Relaxed surfaces of CaNbO3 (Pnma)

Miller indices refer to the conventional cell with roughly a = 5.7 Å, b = 8.0 Å, c = 5.6 Å. A slab's termination, or an adsorbate's site, needn't be the most stable one. Unless it was free, the lattice is the bulk crystal's, which may come from another functional.

A (100) slab with C added as an adsorbate (1 C, 8 Ca, 8 Nb and 24 O atoms), relaxed in RPBE with the first 28 atoms held:
41
Lattice="5.5889 0 0 0 8.0041 0 0 0 25.9495" pbc="T T F"
O 1.054 4.137 6.497
O 1.054 7.869 6.497
Ca 0.076 2.001 7.249
O 3.216 6.003 7.294
Nb 2.639 4.056 7.478
Ca 5.514 6.003 7.549
Nb 2.639 7.95 7.478
O 2.495 2.001 7.554
O 4.486 0.305 8.552
O 4.486 3.697 8.552
O 1.767 4.292 9.241
O 1.767 7.714 9.241
Ca 2.871 2.001 9.998
O 5.175 6.003 10.128
Nb 5.585 4.011 10.276
Nb 5.585 7.995 10.276
O 0.42 2.001 10.375
Ca 2.789 6.003 10.64
O 3.931 0.306 11.462
O 3.931 3.696 11.462
O 1.137 4.308 11.987
O 1.137 7.698 11.987
Ca 5.584 2.001 12.81
O 3.214 6.003 13.075
Nb 2.79 0.009 13.174
Nb 2.79 3.993 13.174
O 2.38 2.001 13.322
Ca 0.076 6.003 13.451
O 4.494 0.245 13.98
O 4.592 3.652 14.178
O 1.745 4.385 14.671
O 1.704 7.603 14.734
Nb 5.328 3.914 15.939
O 5.366 5.818 15.91
Nb 0.36 0.209 16.336
O 0.781 2.336 16.41
Ca 3.034 6.394 16.566
O 4.172 0.273 17.028
O 3.892 3.779 17.062
Ca 2.758 1.749 17.703
C 1.395 7.737 17.778

A (100) slab with C added as an adsorbate (1 C, 8 Ca, 8 Nb and 24 O atoms), relaxed in RPBE with the first 28 atoms held:
41
Lattice="5.5889 0 0 0 8.0041 0 0 0 25.9495" pbc="T T F"
O 1.054 4.137 6.497
O 1.054 7.869 6.497
Ca 0.076 2.001 7.249
O 3.216 6.003 7.294
Nb 2.639 4.056 7.478
Ca 5.514 6.003 7.549
Nb 2.639 7.95 7.478
O 2.495 2.001 7.554
O 4.486 0.305 8.552
O 4.486 3.697 8.552
O 1.767 4.292 9.241
O 1.767 7.714 9.241
Ca 2.871 2.001 9.998
O 5.175 6.003 10.128
Nb 5.585 4.011 10.276
Nb 5.585 7.995 10.276
O 0.42 2.001 10.375
Ca 2.789 6.003 10.64
O 3.931 0.306 11.462
O 3.931 3.696 11.462
O 1.137 4.308 11.987
O 1.137 7.698 11.987
Ca 5.584 2.001 12.81
O 3.214 6.003 13.075
Nb 2.79 0.009 13.174
Nb 2.79 3.993 13.174
O 2.38 2.001 13.322
Ca 0.076 6.003 13.451
O 4.532 0.377 14.278
O 4.532 3.625 14.278
O 1.66 4.272 14.825
O 1.66 7.734 14.825
O 4.902 6.003 15.529
Ca 2.689 2.001 15.826
Nb 5.391 0.033 16.1
Nb 5.391 3.969 16.1
O 0.422 2.001 16.372
Ca 2.707 6.003 16.407
C 0.177 6.003 16.797
O 3.746 0.238 16.927
O 3.746 3.764 16.927

A (100) slab with C added as an adsorbate (1 C, 8 Ca, 8 Nb and 24 O atoms), relaxed in RPBE with the first 28 atoms held:
41
Lattice="5.5889 0 0 0 8.0041 0 0 0 25.9495" pbc="T T F"
O 1.054 4.137 6.497
O 1.054 7.869 6.497
Ca 0.076 2.001 7.249
O 3.216 6.003 7.294
Nb 2.639 4.056 7.478
Ca 5.514 6.003 7.549
Nb 2.639 7.95 7.478
O 2.495 2.001 7.554
O 4.486 0.305 8.552
O 4.486 3.697 8.552
O 1.767 4.292 9.241
O 1.767 7.714 9.241
Ca 2.871 2.001 9.998
O 5.175 6.003 10.128
Nb 5.585 4.011 10.276
Nb 5.585 7.995 10.276
O 0.42 2.001 10.375
Ca 2.789 6.003 10.64
O 3.931 0.306 11.462
O 3.931 3.696 11.462
O 1.137 4.308 11.987
O 1.137 7.698 11.987
Ca 5.584 2.001 12.81
O 3.214 6.003 13.075
Nb 2.79 0.009 13.174
Nb 2.79 3.993 13.174
O 2.38 2.001 13.322
Ca 0.076 6.003 13.451
O 4.592 3.733 14.189
O 4.383 0.318 14.347
O 1.588 7.641 14.698
O 1.672 4.322 14.854
Ca 2.82 1.837 15.947
Nb 5.43 3.901 15.916
O 0.405 2.052 16.147
O 5.334 5.925 16.056
Ca 2.912 5.926 16.198
Nb 0.359 7.946 16.275
O 3.819 3.771 16.858
C 1.943 7.902 17.332
O 3.24 7.967 17.521

A (201) slab (20 Ca, 20 Nb and 60 O atoms), relaxed in r2SCAN with the first 35 atoms held:
100
Lattice="7.874 0 0 0 12.3605 0 0 0 27.4324" pbc="T T F"
O 4.287 0.314 11.637
O 7.524 0.314 11.637
Ca 1.968 8.401 11.646
O 5.905 2.655 11.703
O 4.287 6.982 11.888
O 7.524 6.982 11.888
Ca 5.905 4.931 12.386
O 5.905 10.454 12.535
Nb 0 10.933 12.62
Nb 3.937 10.933 12.62
O 1.968 11.411 12.705
Ca 1.968 4.574 12.854
O 0.35 2.523 13.352
O 3.587 2.523 13.352
O 1.968 6.849 13.537
Ca 5.905 1.103 13.594
O 0.35 9.191 13.603
O 3.587 9.191 13.603
Nb 0 7.197 13.876
Nb 3.937 7.197 13.876
O 4.287 5.203 14.15
O 7.524 5.203 14.15
Ca 1.968 0.93 14.158
O 5.905 7.545 14.215
O 4.287 11.871 14.4
O 7.524 11.871 14.4
Ca 5.905 9.82 14.898
O 5.905 2.983 15.047
Nb 0 3.461 15.132
Nb 3.937 3.461 15.132
O 1.968 3.939 15.218
Ca 1.968 9.463 15.367
O 0.35 7.412 15.864
O 3.587 7.412 15.864
O 1.968 11.739 16.049
Ca 1.968 7.054 8.027
O 5.905 0.989 8.067
O 1.968 9.372 8.142
Nb 3.962 1.265 8.316
Nb 7.849 1.265 8.316
O 1.968 1.551 8.262
Ca 5.905 4.266 8.271
O 0.384 5.346 8.332
O 3.553 5.346 8.332
O 0.222 11.709 8.68
O 3.715 11.709 8.68
Nb 0.102 9.756 8.93
Nb 3.835 9.756 8.93
Ca 1.968 3.763 9.084
O 5.905 9.913 9.063
O 4.278 2.92 9.195
O 7.533 2.92 9.195
O 4.066 7.833 9.208
O 7.745 7.833 9.208
O 5.905 5.69 10.017
Nb 0.002 6.045 10.111
Nb 3.935 6.045 10.111
Ca 5.905 12.002 10.062
O 1.968 6.471 10.318
Ca 1.968 12.245 10.339
O 0.291 9.953 10.852
O 3.646 9.953 10.852
Ca 5.905 8.521 11.034
O 1.968 2.134 11.074
Nb 3.961 2.307 11.188
Nb 7.85 2.307 11.188
O 0.309 4.379 11.196
O 3.628 4.379 11.196
Ca 5.905 6.034 16.054
O 0.344 1.734 16.162
O 3.593 1.734 16.162
Nb 0.024 12.1 16.45
Nb 3.913 12.1 16.45
O 4.251 10.081 16.582
O 7.56 10.081 16.582
Ca 1.968 5.814 16.666
O 5.905 0.047 16.804
O 4.258 4.506 16.859
O 7.553 4.506 16.859
O 5.905 7.931 17.441
Ca 5.905 2.257 17.505
Nb 0.01 8.36 17.659
Nb 3.927 8.36 17.659
O 1.968 8.79 17.703
Ca 1.968 1.887 18.152
O 0.452 12.177 18.309
O 3.485 12.177 18.309
O 1.968 4.441 18.623
O 0.162 6.63 18.632
O 3.775 6.63 18.632
Ca 5.905 10.793 18.568
Nb 3.988 4.573 18.791
Nb 7.823 4.573 18.791
O 4.114 2.739 19.002
O 7.697 2.739 19.002
Ca 1.968 10.639 19.018
O 4.317 9.329 19.296
O 7.494 9.329 19.296
O 5.905 5.046 19.354
Ca 5.905 7.335 19.66

A (102) slab (20 Ca, 20 Nb and 60 O atoms), relaxed in r2SCAN with the first 37 atoms held:
100
Lattice="7.874 0 0 0 12.5645 0 0 0 27.9379" pbc="T T F"
Nb 0 8.552 11.697
Nb 3.937 8.552 11.697
Ca 1.968 2.032 11.871
O 4.287 10.535 11.956
O 7.524 10.535 11.956
O 1.968 8.884 12.052
O 0.35 3.79 12.181
O 3.587 3.79 12.181
O 1.968 12.22 12.453
Ca 5.905 6.296 12.852
Nb 0 12.295 12.933
Nb 3.937 12.295 12.933
Ca 1.968 5.729 13.013
O 5.905 12.37 13.413
O 4.287 8.235 13.685
O 7.524 8.235 13.685
O 5.905 3.141 13.814
O 0.35 1.49 13.91
O 3.587 1.49 13.91
Ca 5.905 9.993 13.995
Nb 0 3.473 14.169
Nb 3.937 3.473 14.169
Ca 1.968 9.517 14.342
O 4.287 5.456 14.427
O 7.524 5.456 14.427
O 1.968 3.804 14.524
O 0.35 11.274 14.653
O 3.587 11.274 14.653
O 1.968 7.14 14.925
Ca 5.905 1.216 15.324
Nb 0 7.215 15.404
Nb 3.937 7.215 15.404
Ca 1.968 0.649 15.485
O 5.905 7.29 15.884
O 4.287 3.156 16.156
O 7.524 3.156 16.156
O 5.905 10.626 16.285
Ca 5.905 3.878 8.293
O 1.968 9.691 8.338
Nb 0.037 9.683 8.614
Nb 3.9 9.683 8.614
O 4.35 5.561 8.716
O 7.461 5.561 8.716
O 5.905 9.583 8.695
Ca 1.968 6.806 8.763
O 5.905 0.958 8.944
O 0.069 11.641 8.959
O 3.868 11.641 8.959
Nb 3.965 1.019 9.336
Nb 7.846 1.019 9.336
Ca 5.905 7.196 9.273
O 1.968 1.081 9.601
O 4.23 3.013 9.624
O 7.581 3.013 9.624
O 0.229 8.067 9.604
O 3.708 8.067 9.604
O 1.968 4.908 10.106
Ca 1.968 11.141 10.446
Ca 5.905 11.303 10.396
Nb 0.04 4.837 10.458
Nb 3.897 4.837 10.458
O 5.905 4.862 10.909
O 4.272 0.796 11.248
O 7.539 0.796 11.248
O 5.905 8.26 11.418
Ca 5.905 2.552 11.535
O 0.194 6.47 11.646
O 3.743 6.47 11.646
O 0.381 8.961 16.386
O 3.556 8.961 16.386
Ca 5.905 4.92 16.492
Nb 3.95 10.934 16.67
Nb 7.861 10.934 16.67
O 4.265 0.401 16.846
O 7.546 0.401 16.846
Ca 1.968 4.391 16.84
O 0.271 6.054 17.032
O 3.666 6.054 17.032
O 1.968 11.263 16.968
O 1.968 2.046 17.362
Nb 3.98 2.147 17.905
Nb 7.831 2.147 17.905
Ca 1.968 8.278 18.143
Ca 5.905 8.82 18.177
O 5.905 2.157 18.269
O 4.267 10.801 18.563
O 7.544 10.801 18.563
O 0.421 3.878 18.796
O 3.516 3.878 18.796
O 5.905 5.564 18.809
Ca 5.905 12.412 18.87
Nb 3.947 5.941 18.969
Nb 7.864 5.941 18.969
Ca 1.968 12.155 19.058
O 1.968 6.104 19.222
O 4.109 7.776 19.196
O 7.702 7.776 19.196
O 0.438 1.165 19.531
O 3.499 1.165 19.531
Ca 1.968 2.868 20.126

A (221) slab (20 Ca, 20 Nb and 60 O atoms), relaxed in r2SCAN with the first 38 atoms held:
100
Lattice="9.6908 0 0 3.2931 11.9138 0 0 0 26.4671" pbc="T T F"
O 6.434 4.987 11.188
O 5.441 11.646 11.158
Ca 7.828 10.333 11.313
O 3.794 6.195 11.37
O 9.208 5.532 11.534
O 7.561 0.081 11.746
O 4.787 0.71 11.889
Ca 9.719 1.137 11.937
Nb 7.95 4.072 12.175
Nb 4.751 10.029 12.175
Ca 6.182 7.008 12.412
O 11.113 7.435 12.46
O 8.339 8.064 12.604
O 6.693 2.613 12.815
O 2.415 1.95 12.98
Ca 11.365 9.726 13.036
Nb 6.304 0.652 13.234
O 9.466 3.157 13.162
Nb 3.105 6.609 13.234
O 4.062 8.413 13.191
O 2.148 4.805 13.276
O 6.434 10.06 13.306
Ca 4.535 3.492 13.431
O 3.794 11.267 13.487
O 9.208 10.604 13.652
O 7.561 5.153 13.864
O 4.787 5.783 14.007
Ca 9.719 6.21 14.055
Nb 1.458 3.188 14.292
Nb 7.95 9.145 14.292
Ca 2.888 0.166 14.53
O 7.82 0.593 14.578
O 5.046 1.223 14.721
O 6.693 7.686 14.933
O 2.415 7.023 15.098
Ca 8.072 2.885 15.154
O 0.769 1.572 15.309
O 9.466 8.23 15.279
O 1.33 1.708 7.764
O 9.23 4.257 7.831
Ca 3.383 2.883 7.91
Nb 10.864 5.208 8.243
O 4.631 9.145 8.491
O 5.571 3.673 8.802
Ca 5.141 11.534 8.786
Nb 9.921 2.688 8.924
O 3.019 4.921 8.943
O 5.473 6.537 9.099
Nb 6.257 8.483 9.144
O 7.124 10.089 9.055
O 9.91 11.859 9.104
Ca 7.598 5.151 9.191
O 3.684 1.236 9.328
O 9.412 0.301 9.599
O 10.799 6.74 9.592
O 7.999 7.444 9.787
Ca 3.182 7.906 9.864
Nb 4.735 4.951 9.995
Ca 6.128 1.91 10.12
Nb 11.226 11.114 10.072
O 8.318 3.04 10.357
O 1.379 2.452 10.511
O 10.077 9.397 10.695
Nb 9.553 7.512 10.986
O 5.764 8.721 10.977
Nb 3.13 1.523 11.11
O 4.026 3.374 11.131
Ca 1.725 4.679 11.069
O 3.066 9.871 11.074
Nb 12.753 11.693 15.328
O 11.789 9.917 15.359
O 3.172 3.246 15.461
O 10.077 4.421 15.545
Nb 6.267 5.683 15.491
Ca 4.505 8.378 15.596
O 5.903 3.777 15.673
O 7.515 10.285 15.911
O 4.774 10.662 16.075
Ca 9.69 11.148 16.102
Nb 4.823 2.128 16.446
Nb 11.175 8.263 16.527
Ca 2.924 5.268 16.651
O 4.956 6.286 16.65
O 7.843 5.797 16.753
O 3.203 0.915 16.951
O 8.493 0.303 17.148
Nb 9.551 4.854 17.349
O 10.473 6.635 17.334
Ca 8.118 8.168 17.278
O 3.092 8.48 17.461
Nb 6.061 10.954 17.491
O 8.511 3.113 17.583
O 10.199 9.493 17.635
O 5.62 0.713 17.743
Ca 1.131 1.818 17.657
Nb 7.261 1.654 17.952
O 1.39 4.044 18.085
O 6.644 9.452 18.337
Ca 12.407 10.428 18.464
O 4.671 11.595 18.602

A (031) slab (20 Ca, 20 Nb and 60 O atoms), relaxed in r2SCAN:
100
Lattice="5.6491 0 0 0 18.2745 0 0 0 26.8627" pbc="T T F"
Ca 2.485 2.727 8.069
Nb 2.586 17.482 8.249
O 0.328 2.124 8.295
O 0.814 16.757 8.257
O 1.745 7.425 8.436
Ca 0.378 11.867 8.354
O 2.582 11.304 8.496
O 4.386 7.072 8.611
O 3.852 16.101 8.64
O 3.451 0.822 8.749
O 1.283 4.661 8.771
Nb 2.893 6.047 8.812
Nb 5.547 15.095 8.926
O 3.96 4.206 8.95
Ca 3.145 9.195 9.118
O 1.589 13.924 9.115
O 5.39 9.91 9.152
O 4.508 13.424 9.26
Ca 5.526 0.24 9.542
Nb 0.005 3.449 9.614
Nb 2.82 12.601 9.9
Ca 0.288 6.927 10.21
O 1.691 2.49 10.517
O 2.685 6.202 10.702
Nb 2.796 0.819 10.845
O 4.558 2.115 10.822
O 1.149 11.73 10.81
Ca 2.575 15.817 10.814
O 0.176 15.419 10.855
Nb 5.623 10.078 11.015
O 1.644 8.909 11.138
O 4.003 11.298 11.051
O 5.522 4.723 11.26
O 4.462 8.463 11.38
O 1.161 18.014 11.45
O 4.044 17.597 11.506
Ca 3.144 4.027 11.56
O 2.976 13.736 11.643
Ca 5.346 13.3 11.804
Nb 2.817 7.633 12.215
Nb 5.637 16.731 12.41
Ca 0.244 1.735 12.744
Ca 2.526 11.009 12.81
O 2.669 1.367 12.873
O 1.169 6.753 12.934
O 0.141 10.437 13.089
Nb 0.007 5.127 13.239
O 4.004 6.3 13.162
O 1.662 15.81 13.205
O 4.453 15.381 13.389
O 1.628 3.934 13.474
Nb 2.831 14.188 13.623
O 4.486 3.506 13.658
O 1.179 13.016 13.701
O 2.965 8.878 13.774
O 3.994 12.562 13.929
O 5.494 17.948 13.99
Ca 5.35 8.306 14.052
Ca 3.068 17.58 14.118
Nb 2.813 2.585 14.453
Nb 5.642 11.682 14.647
Ca 2.522 6.016 15.059
O 0.151 5.579 15.219
Ca 0.319 15.289 15.303
O 3.986 1.301 15.413
O 1.22 1.718 15.357
O 1.637 10.853 15.483
O 2.697 14.592 15.603
O 4.468 10.406 15.724
O 1.179 8.017 15.811
Nb 2.799 9.238 15.848
Nb 5.621 0.222 16.018
Ca 5.4 3.498 16.049
O 3 3.896 16.008
O 1.733 17.201 16.041
O 3.974 7.585 16.053
O 5.509 13.113 16.16
O 4.516 16.825 16.346
Ca 3.112 12.388 16.653
Nb 5.644 6.715 16.963
Nb 2.829 15.866 17.249
Ca 2.701 0.801 17.321
O 1.684 5.891 17.603
O 4.414 5.392 17.747
O 2.566 9.406 17.711
Ca 0.32 10.12 17.745
Nb 2.723 4.22 17.937
O 1.135 15.109 17.913
O 0.627 0.218 18.114
Nb 0.068 13.269 18.05
O 4.108 14.655 18.091
O 1.027 3.215 18.223
O 1.562 12.243 18.251
O 5.407 8.011 18.367
O 4.57 11.89 18.426
Ca 3.203 7.448 18.508
Nb 5.411 1.833 18.613
O 3.639 2.558 18.606
O 3.152 17.192 18.568
Ca 5.309 16.588 18.794

A (201) slab (20 Ca, 20 Nb and 60 O atoms), relaxed in r2SCAN with the first 34 atoms held:
100
Lattice="7.874 0 0 0 12.3605 0 0 0 27.0841" pbc="T T F"
Nb 0 7.197 11.513
Nb 3.937 7.197 11.513
Ca 1.968 0.93 11.795
O 4.287 5.203 11.787
O 7.524 5.203 11.787
O 5.905 7.545 11.852
O 4.287 11.871 12.037
O 7.524 11.871 12.037
Ca 5.905 9.82 12.535
O 5.905 2.983 12.684
Nb 0 3.461 12.769
Nb 3.937 3.461 12.769
O 1.968 3.939 12.854
Ca 1.968 9.463 13.004
O 0.35 7.412 13.501
O 3.587 7.412 13.501
Ca 5.905 5.993 13.744
O 1.968 11.739 13.686
O 0.35 1.72 13.752
O 3.587 1.72 13.752
Nb 0 12.086 14.025
Nb 3.937 12.086 14.025
Ca 1.968 5.819 14.307
O 4.287 10.092 14.299
O 7.524 10.092 14.299
O 5.905 0.074 14.364
O 4.287 4.4 14.549
O 7.524 4.4 14.549
Ca 5.905 2.349 15.047
O 5.905 7.873 15.196
Nb 0 8.351 15.281
Nb 3.937 8.351 15.281
O 1.968 8.829 15.367
Ca 1.968 1.992 15.516
Ca 5.905 0.307 7.81
Ca 1.968 11.927 8.032
O 5.905 5.968 8.269
Nb 3.947 6.161 8.451
Nb 7.864 6.161 8.451
O 1.968 6.417 8.455
Ca 5.905 8.937 8.492
O 0.359 10.253 8.467
O 3.578 10.253 8.467
O 0.23 4.216 8.746
O 3.707 4.216 8.746
O 1.968 1.832 8.781
Nb 0.076 2.318 9.02
Nb 3.861 2.318 9.02
O 5.905 2.494 9.16
Ca 1.968 8.644 9.273
O 4.2 7.748 9.449
O 7.611 7.748 9.449
O 4.338 0.331 9.456
O 7.473 0.331 9.456
Ca 5.905 4.562 10.208
O 5.905 10.446 10.171
Nb 3.942 10.93 10.262
Nb 7.869 10.93 10.262
O 1.968 11.419 10.374
Ca 1.968 4.745 10.469
O 0.25 2.435 11.051
O 3.687 2.435 11.051
Ca 5.905 1.084 11.248
O 1.968 6.983 11.306
O 0.334 9.295 11.383
O 3.603 9.295 11.383
O 0.309 12.316 16.018
O 3.628 12.316 16.018
O 1.968 4.257 16.065
O 0.335 6.617 16.276
O 3.602 6.617 16.276
Ca 5.905 11.002 16.309
Nb 0.038 4.618 16.614
Nb 3.899 4.618 16.614
O 4.279 2.62 16.739
O 7.532 2.62 16.739
Ca 1.968 10.79 16.825
O 5.905 4.927 16.983
O 4.262 9.387 16.983
O 7.549 9.387 16.983
O 5.905 0.575 17.696
Ca 5.905 7.149 17.677
O 1.968 1.352 17.762
Nb 0 0.866 17.933
Nb 3.937 0.866 17.933
Ca 1.968 6.818 18.311
O 0.527 4.775 18.408
O 3.41 4.775 18.408
Ca 5.905 3.194 18.658
O 1.968 9.284 18.725
O 0.357 11.504 18.662
O 3.58 11.504 18.662
Nb 4.001 9.484 18.888
Nb 7.81 9.484 18.888
O 4.098 7.657 19.144
O 7.713 7.657 19.144
Ca 1.968 3.139 19.208
O 5.905 9.85 19.171
O 4.062 2.027 19.388
O 7.749 2.027 19.388
